Relaxed structures from a DFT study of SiH3SiHSiH3 adsorbed on Ni/Si-terminated NiSi(010) (axes b < a < c)

They can include metastable forms and reference structures, such as a clean host or a free molecule. Learned potentials proposed many of the starting structures, and made any amorphous part.

A slab (H7Ni40Si43), relaxed in rev-vdW-DF2 with the first 32 atoms held:
90
Lattice="11.2008 0 0 -5.6004 10.3126 0 0 0 25" pbc="T T F"
Ni 1.742 0.04 6
Ni 7.342 0.04 6
Si -0.473 0.931 6
Si 5.128 0.931 6
Ni 1.058 2.618 6
Ni 6.659 2.618 6
Si 3.273 3.509 6
Si 8.873 3.509 6
Ni 1.742 5.196 6
Ni 7.343 5.196 6
Si -0.473 6.087 6
Si 5.128 6.087 6
Ni 1.058 7.774 6
Ni 6.659 7.774 6
Si -2.328 8.666 6
Si 3.273 8.666 6
Si 2.328 1.647 7.682
Si 7.928 1.647 7.682
Ni -1.058 2.538 7.682
Ni 4.542 2.538 7.682
Si 0.473 4.225 7.682
Si 6.073 4.225 7.682
Ni -1.742 5.117 7.682
Ni 3.858 5.117 7.682
Si -3.273 6.803 7.682
Si 2.328 6.803 7.682
Ni -1.058 7.695 7.682
Ni 4.542 7.695 7.682
Si 0.473 9.382 7.682
Si 6.073 9.382 7.682
Ni -1.742 10.273 7.682
Ni 3.858 10.273 7.682
Si -0.4 0.945 9.285
Ni 6.635 2.624 9.334
Si 8.853 3.534 9.326
Ni 1.039 7.778 9.348
Si 3.218 8.653 9.3
Ni 1.768 0.066 9.367
Ni 7.304 0.059 9.381
Si 5.099 0.937 9.358
Ni 1.087 2.641 9.361
Si 3.277 3.499 9.359
Ni 1.749 5.195 9.38
Ni 7.342 5.207 9.368
Si -0.484 6.095 9.359
Si 5.147 6.068 9.354
Ni 6.667 7.795 9.383
Si -2.331 8.688 9.356
Ni 3.866 10.284 10.825
Ni -1.044 2.536 10.921
Ni 4.541 7.71 10.942
Si 7.95 1.723 11.015
Si 6.086 4.138 11.046
Si 0.454 4.215 11.044
Si 2.379 6.8 11.013
Ni -1.102 7.714 11.044
Ni 4.502 2.512 11.085
Ni -1.744 5.143 11.054
Ni 3.903 5.088 11.069
Si -3.319 6.76 11.082
Si 0.487 9.335 11.061
Si 6.054 9.443 11.056
Ni -1.741 10.292 11.098
Si 2.268 1.638 11.153
Ni 7.514 0.068 12.476
Si 5.398 0.908 12.544
Ni 1.705 5.269 12.537
Si 10.533 0.844 12.642
Si 8.96 3.465 12.645
Ni 7.309 5.126 12.639
Ni 1.137 7.803 12.573
Ni 6.574 7.822 12.562
Si -2.532 8.665 12.594
Ni 0.867 2.62 12.731
Si 3.144 3.546 12.673
Si -0.401 6.129 12.68
Si 5.156 6.104 12.665
Si 3.311 8.608 12.677
Ni 1.582 0.112 12.83
Ni 6.8 2.656 12.873
H 6.568 4.059 13.656
H 4.787 0.663 14.102
H 2.251 0.155 14.308
H 0.589 2.949 14.276
Si 1.605 1.636 14.704
Si 5.642 1.979 14.727
Si 3.533 2.975 14.935
H 0.806 1.224 15.898
H 6.24 1.194 15.862
H 3.393 4.132 15.878

A slab (H7Ni40Si43), relaxed in rev-vdW-DF2 with the first 32 atoms held:
90
Lattice="11.2008 0 0 -5.6004 10.3126 0 0 0 25" pbc="T T F"
Ni 1.742 0.04 6
Ni 7.342 0.04 6
Si -0.473 0.931 6
Si 5.128 0.931 6
Ni 1.058 2.618 6
Ni 6.659 2.618 6
Si 3.273 3.509 6
Si 8.873 3.509 6
Ni 1.742 5.196 6
Ni 7.343 5.196 6
Si -0.473 6.087 6
Si 5.128 6.087 6
Ni 1.058 7.774 6
Ni 6.659 7.774 6
Si -2.328 8.666 6
Si 3.273 8.666 6
Si 2.328 1.647 7.682
Si 7.928 1.647 7.682
Ni -1.058 2.538 7.682
Ni 4.542 2.538 7.682
Si 0.473 4.225 7.682
Si 6.073 4.225 7.682
Ni -1.742 5.117 7.682
Ni 3.858 5.117 7.682
Si -3.273 6.803 7.682
Si 2.328 6.803 7.682
Ni -1.058 7.695 7.682
Ni 4.542 7.695 7.682
Si 0.473 9.382 7.682
Si 6.073 9.382 7.682
Ni -1.742 10.273 7.682
Ni 3.858 10.273 7.682
Si 5.149 0.907 9.344
Si -0.428 0.966 9.316
Si 3.223 3.525 9.325
Si 5.153 6.098 9.319
Ni 1.027 7.779 9.346
Ni 6.678 7.786 9.332
Si 3.221 8.659 9.307
Ni 7.337 0.046 9.367
Ni 1.769 0.055 9.351
Ni 6.68 2.624 9.39
Ni 1.05 2.663 9.375
Si 8.897 3.516 9.358
Ni 1.711 5.218 9.386
Ni 7.361 5.196 9.372
Si -0.487 6.084 9.37
Si -2.305 8.656 9.368
Ni 4.505 2.509 10.931
Ni 4.529 7.721 10.924
Ni 3.891 10.287 10.91
Si 5.981 4.249 10.986
Ni 3.83 5.157 10.964
Si -3.268 6.809 11.04
Si 2.32 6.855 11.041
Si 6.081 9.369 10.98
Ni -1.72 10.253 11.04
Si 2.305 1.629 11.069
Si 7.967 1.628 11.051
Ni -1.038 2.537 11.063
Ni -1.716 5.105 11.079
Ni -1.069 7.677 11.121
Si 0.502 9.304 11.091
Si 0.506 4.233 11.18
Ni 6.554 2.646 12.463
Ni 7.229 5.266 12.519
Ni 1.72 0.033 12.558
Ni 7.382 0.057 12.567
Si 3.237 3.469 12.56
Si 8.635 3.525 12.575
Si 5.125 6.112 12.628
Ni 6.611 7.822 12.562
Si 3.377 8.725 12.644
Si -0.426 0.783 12.671
Si 5.204 0.869 12.656
Ni 1.883 5.292 12.722
Si -0.424 6.106 12.713
Si -2.435 8.635 12.713
Ni 1.047 2.592 12.813
Ni 1.234 7.809 12.81
H 9.229 3.189 14.032
H 2.469 5.259 14.23
H 1.327 2.584 14.385
H 0.857 8.051 14.356
Si -0.307 3.091 14.547
Si 1.513 6.537 14.743
Si -0.502 5.394 14.969
H -0.739 2.166 15.645
H -1.639 5.802 15.864
H 2.419 6.953 15.86

A slab (H7Ni40Si43), relaxed in rev-vdW-DF2 with the first 32 atoms held:
90
Lattice="11.2008 0 0 -5.6004 10.3126 0 0 0 25" pbc="T T F"
Ni 1.742 0.04 6
Ni 7.342 0.04 6
Si -0.473 0.931 6
Si 5.128 0.931 6
Ni 1.058 2.618 6
Ni 6.659 2.618 6
Si 3.273 3.509 6
Si 8.873 3.509 6
Ni 1.742 5.196 6
Ni 7.343 5.196 6
Si -0.473 6.087 6
Si 5.128 6.087 6
Ni 1.058 7.774 6
Ni 6.659 7.774 6
Si -2.328 8.666 6
Si 3.273 8.666 6
Si 2.328 1.647 7.682
Si 7.928 1.647 7.682
Ni -1.058 2.538 7.682
Ni 4.542 2.538 7.682
Si 0.473 4.225 7.682
Si 6.073 4.225 7.682
Ni -1.742 5.117 7.682
Ni 3.858 5.117 7.682
Si -3.273 6.803 7.682
Si 2.328 6.803 7.682
Ni -1.058 7.695 7.682
Ni 4.542 7.695 7.682
Si 0.473 9.382 7.682
Si 6.073 9.382 7.682
Ni -1.742 10.273 7.682
Ni 3.858 10.273 7.682
Ni 7.337 0.039 9.329
Si -0.426 0.959 9.32
Ni 6.647 2.626 9.349
Si 8.86 3.512 9.336
Ni 7.34 5.204 9.347
Si -0.439 6.085 9.334
Si 3.249 8.63 9.334
Si -2.35 8.705 9.333
Ni 1.748 0.073 9.365
Si 5.118 0.931 9.361
Ni 1.081 2.65 9.385
Si 3.272 3.513 9.354
Ni 1.756 5.197 9.362
Si 5.129 6.085 9.363
Ni 1.062 7.782 9.368
Ni 6.648 7.799 9.366
Ni 3.855 10.259 10.882
Si 7.951 1.643 10.993
Ni -1.055 2.55 11.008
Ni 4.529 2.531 11.02
Si 6.076 4.21 11.049
Ni -1.73 5.137 10.972
Si -3.279 6.794 11.012
Ni -1.078 7.724 10.956
Ni 4.523 7.686 11.04
Si 0.481 9.395 11.037
Si 2.304 1.631 11.13
Si 0.48 4.24 11.098
Ni 3.878 5.109 11.075
Si 2.313 6.74 11.079
Si 6.072 9.399 11.071
Ni -1.735 10.284 11.089
Ni 7.412 0.085 12.57
Si 10.632 0.85 12.616
Ni 6.716 2.644 12.557
Si 8.822 3.494 12.632
Ni 7.376 5.233 12.575
Si -0.515 6.14 12.635
Ni 1.045 7.821 12.561
Ni 6.66 7.797 12.571
Si -2.43 8.621 12.624
Si 3.221 8.656 12.645
Si 5.279 0.921 12.651
Ni 0.955 2.607 12.732
Si 3.215 3.527 12.652
Si 5.234 6.047 12.686
Ni 1.646 0.075 12.806
Ni 1.631 5.24 12.776
H 2.15 6.057 14.116
H 2.303 0.134 14.304
H 0.578 2.89 14.251
Si 1.654 1.596 14.691
Si 3.438 3.094 14.942
Si 2.368 5.138 15.389
H 4.698 2.817 15.707
H 0.842 1.195 15.881
H 1.065 5.088 16.119
H 3.279 6.094 16.098

A slab (H7Ni40Si43), relaxed in rev-vdW-DF2 with the first 32 atoms held:
90
Lattice="11.2008 0 0 -5.6004 10.3126 0 0 0 25" pbc="T T F"
Ni 1.742 0.04 6
Ni 7.342 0.04 6
Si -0.473 0.931 6
Si 5.128 0.931 6
Ni 1.058 2.618 6
Ni 6.659 2.618 6
Si 3.273 3.509 6
Si 8.873 3.509 6
Ni 1.742 5.196 6
Ni 7.343 5.196 6
Si -0.473 6.087 6
Si 5.128 6.087 6
Ni 1.058 7.774 6
Ni 6.659 7.774 6
Si -2.328 8.666 6
Si 3.273 8.666 6
Si 2.328 1.647 7.682
Si 7.928 1.647 7.682
Ni -1.058 2.538 7.682
Ni 4.542 2.538 7.682
Si 0.473 4.225 7.682
Si 6.073 4.225 7.682
Ni -1.742 5.117 7.682
Ni 3.858 5.117 7.682
Si -3.273 6.803 7.682
Si 2.328 6.803 7.682
Ni -1.058 7.695 7.682
Ni 4.542 7.695 7.682
Si 0.473 9.382 7.682
Si 6.073 9.382 7.682
Ni -1.742 10.273 7.682
Ni 3.858 10.273 7.682
Si 5.164 0.954 9.319
Si 3.264 3.506 9.324
Ni 1.764 5.212 9.324
Si -0.472 6.1 9.337
Ni 1.058 7.787 9.341
Si -2.372 8.627 9.339
Ni 1.729 0.036 9.36
Ni 7.355 0.088 9.398
Si -0.47 0.926 9.36
Ni 1.059 2.626 9.366
Ni 6.66 2.647 9.376
Si 8.844 3.505 9.354
Ni 7.337 5.198 9.362
Si 5.136 6.084 9.359
Ni 6.646 7.777 9.354
Si 3.281 8.715 9.359
Si 0.455 4.272 10.941
Ni -1.761 10.274 10.903
Si 2.301 1.64 11.049
Ni 4.494 2.524 11.022
Ni -1.069 2.55 10.981
Ni -1.748 5.095 10.994
Ni 3.864 5.103 11.011
Si 2.346 6.813 11.004
Ni -1.114 7.664 11.027
Ni 4.546 7.724 11.043
Si 0.443 9.335 10.985
Ni 9.479 0.009 11.084
Si 6.068 4.197 11.083
Si -3.327 6.748 11.1
Si 6.113 9.33 11.09
Si 7.951 1.787 11.186
Ni 7.306 0.06 12.503
Ni 1.715 5.274 12.518
Ni 1.786 0.078 12.595
Si 5.155 0.771 12.591
Ni 0.928 2.727 12.578
Si 3.092 3.52 12.579
Si 5.1 6.116 12.628
Ni 1.033 7.785 12.55
Si 3.149 8.649 12.636
Si -2.302 8.717 12.647
Si -0.351 0.876 12.683
Si -0.426 6.059 12.724
Ni 6.43 2.607 12.787
Ni 7.186 5.218 12.776
Ni 6.738 7.777 12.809
Si -1.183 3.783 13.022
H 3.657 3.354 14.134
Si 7.957 3.572 14.111
H 6.635 7.89 14.462
Si 5.161 2.842 14.622
Si 7.356 6.418 14.698
H -2.52 6.808 15.286
H 4.615 1.708 15.443
H 8.03 3.476 15.613
H 5.304 3.989 15.582
H 6.465 6.019 15.832

A slab (H7Ni40Si43), relaxed in rev-vdW-DF2 with the first 32 atoms held:
90
Lattice="11.2008 0 0 -5.6004 10.3126 0 0 0 25" pbc="T T F"
Ni 1.742 0.04 6
Ni 7.342 0.04 6
Si -0.473 0.931 6
Si 5.128 0.931 6
Ni 1.058 2.618 6
Ni 6.659 2.618 6
Si 3.273 3.509 6
Si 8.873 3.509 6
Ni 1.742 5.196 6
Ni 7.343 5.196 6
Si -0.473 6.087 6
Si 5.128 6.087 6
Ni 1.058 7.774 6
Ni 6.659 7.774 6
Si -2.328 8.666 6
Si 3.273 8.666 6
Si 2.328 1.647 7.682
Si 7.928 1.647 7.682
Ni -1.058 2.538 7.682
Ni 4.542 2.538 7.682
Si 0.473 4.225 7.682
Si 6.073 4.225 7.682
Ni -1.742 5.117 7.682
Ni 3.858 5.117 7.682
Si -3.273 6.803 7.682
Si 2.328 6.803 7.682
Ni -1.058 7.695 7.682
Ni 4.542 7.695 7.682
Si 0.473 9.382 7.682
Si 6.073 9.382 7.682
Ni -1.742 10.273 7.682
Ni 3.858 10.273 7.682
Si -0.471 0.947 9.349
Si 5.146 0.914 9.335
Ni 6.662 2.623 9.33
Si 3.244 3.525 9.333
Si 8.867 3.5 9.349
Ni 7.349 5.205 9.337
Si -0.434 6.07 9.339
Si -2.36 8.699 9.327
Ni 7.353 0.043 9.359
Ni 1.729 0.072 9.366
Ni 1.054 2.635 9.362
Ni 1.75 5.208 9.351
Si 5.133 6.113 9.355
Ni 1.073 7.78 9.372
Ni 6.653 7.809 9.385
Si 3.276 8.661 9.364
Ni 4.553 2.536 10.912
Ni -1.063 7.707 10.934
Si 7.904 1.658 11.042
Si 6.086 4.221 11.012
Ni -1.715 5.104 10.996
Ni 3.872 5.134 11.036
Si -3.249 6.774 11.015
Si 0.463 9.39 11.039
Ni -1.732 10.289 11.043
Ni 3.851 10.286 11.02
Si 2.316 1.64 11.084
Ni -1.069 2.546 11.062
Si 0.511 4.197 11.094
Si 2.305 6.745 11.098
Ni 4.524 7.715 11.068
Si 6.076 9.433 11.111
Ni 6.696 7.788 12.547
Ni 7.311 0.097 12.591
Ni 6.624 2.675 12.59
Si 3.36 3.484 12.607
Ni 7.354 5.223 12.579
Si -0.479 6.108 12.624
Ni 1.011 7.803 12.574
Si -2.374 8.602 12.622
Si 3.141 8.668 12.645
Si -0.506 0.938 12.661
Si 5.176 0.936 12.671
Si 8.781 3.48 12.687
Si 5.232 6.067 12.654
Ni 1.787 0.071 12.753
Ni 1.174 2.678 12.796
Ni 1.687 5.172 12.805
H 1.959 5.452 14.383
H 1.955 0.204 14.481
Si 0.753 1.269 14.552
Si 1.329 3.924 14.753
H 0.105 4.291 15.541
H 2.405 3.577 15.737
H 9.547 1.797 16.463
Si -0.412 0.977 16.555
H 4.848 9.843 16.684
H 0.398 1.41 17.732

A slab (H7Ni40Si43), relaxed in rev-vdW-DF2 with the first 32 atoms held:
90
Lattice="11.2008 0 0 -5.6004 10.3126 0 0 0 25" pbc="T T F"
Ni 1.742 0.04 6
Ni 7.342 0.04 6
Si -0.473 0.931 6
Si 5.128 0.931 6
Ni 1.058 2.618 6
Ni 6.659 2.618 6
Si 3.273 3.509 6
Si 8.873 3.509 6
Ni 1.742 5.196 6
Ni 7.343 5.196 6
Si -0.473 6.087 6
Si 5.128 6.087 6
Ni 1.058 7.774 6
Ni 6.659 7.774 6
Si -2.328 8.666 6
Si 3.273 8.666 6
Si 2.328 1.647 7.682
Si 7.928 1.647 7.682
Ni -1.058 2.538 7.682
Ni 4.542 2.538 7.682
Si 0.473 4.225 7.682
Si 6.073 4.225 7.682
Ni -1.742 5.117 7.682
Ni 3.858 5.117 7.682
Si -3.273 6.803 7.682
Si 2.328 6.803 7.682
Ni -1.058 7.695 7.682
Ni 4.542 7.695 7.682
Si 0.473 9.382 7.682
Si 6.073 9.382 7.682
Ni -1.742 10.273 7.682
Ni 3.858 10.273 7.682
Si -0.455 0.944 9.344
Si 3.217 3.485 9.317
Si 5.188 6.13 9.294
Ni 1.028 7.786 9.345
Si 3.249 8.688 9.316
Ni 1.755 0.054 9.353
Ni 7.329 0.053 9.357
Si 5.131 0.898 9.356
Ni 1.042 2.624 9.354
Ni 6.672 2.615 9.38
Si 8.886 3.515 9.357
Ni 1.717 5.205 9.38
Ni 7.377 5.203 9.361
Si -0.503 6.089 9.377
Ni 6.692 7.82 9.378
Si -2.302 8.68 9.377
Ni 3.858 5.155 10.843
Ni 4.51 2.494 10.931
Si 0.459 4.196 11.041
Si 5.985 4.242 10.957
Si -3.266 6.765 11.047
Si 2.367 6.875 10.976
Ni 4.534 7.745 10.967
Ni 3.873 10.283 10.97
Si 2.312 1.621 11.09
Si 7.945 1.653 11.072
Ni -1.071 2.546 11.061
Ni -1.71 5.096 11.134
Ni -1.082 7.673 11.103
Si 0.48 9.341 11.06
Si -5.101 9.443 11.083
Ni -1.74 10.249 11.101
Ni 1.901 5.205 12.447
Ni 6.554 2.689 12.486
Ni 7.199 5.231 12.529
Ni 6.587 7.77 12.53
Ni 7.373 0.052 12.576
Si -0.461 0.941 12.636
Si 3.401 3.54 12.615
Si 5.059 6.046 12.636
Ni 1.115 7.767 12.587
Si 5.236 0.892 12.661
Si 8.697 3.52 12.728
Si -2.508 8.61 12.659
Si 3.254 8.628 12.693
Ni 1.699 0.112 12.827
Ni 1.118 2.673 12.796
Si -0.376 6.045 12.784
H 9.294 3.249 14.089
Si 0.602 4.418 14.187
H 2.096 0.096 14.442
Si 1.574 1.606 14.749
H 2.767 2.115 15.505
H 0.497 1.317 15.744
H 3.063 4.96 16.167
Si 1.595 5.233 16.165
H 1.352 6.705 16.22
H 0.98 4.589 17.366
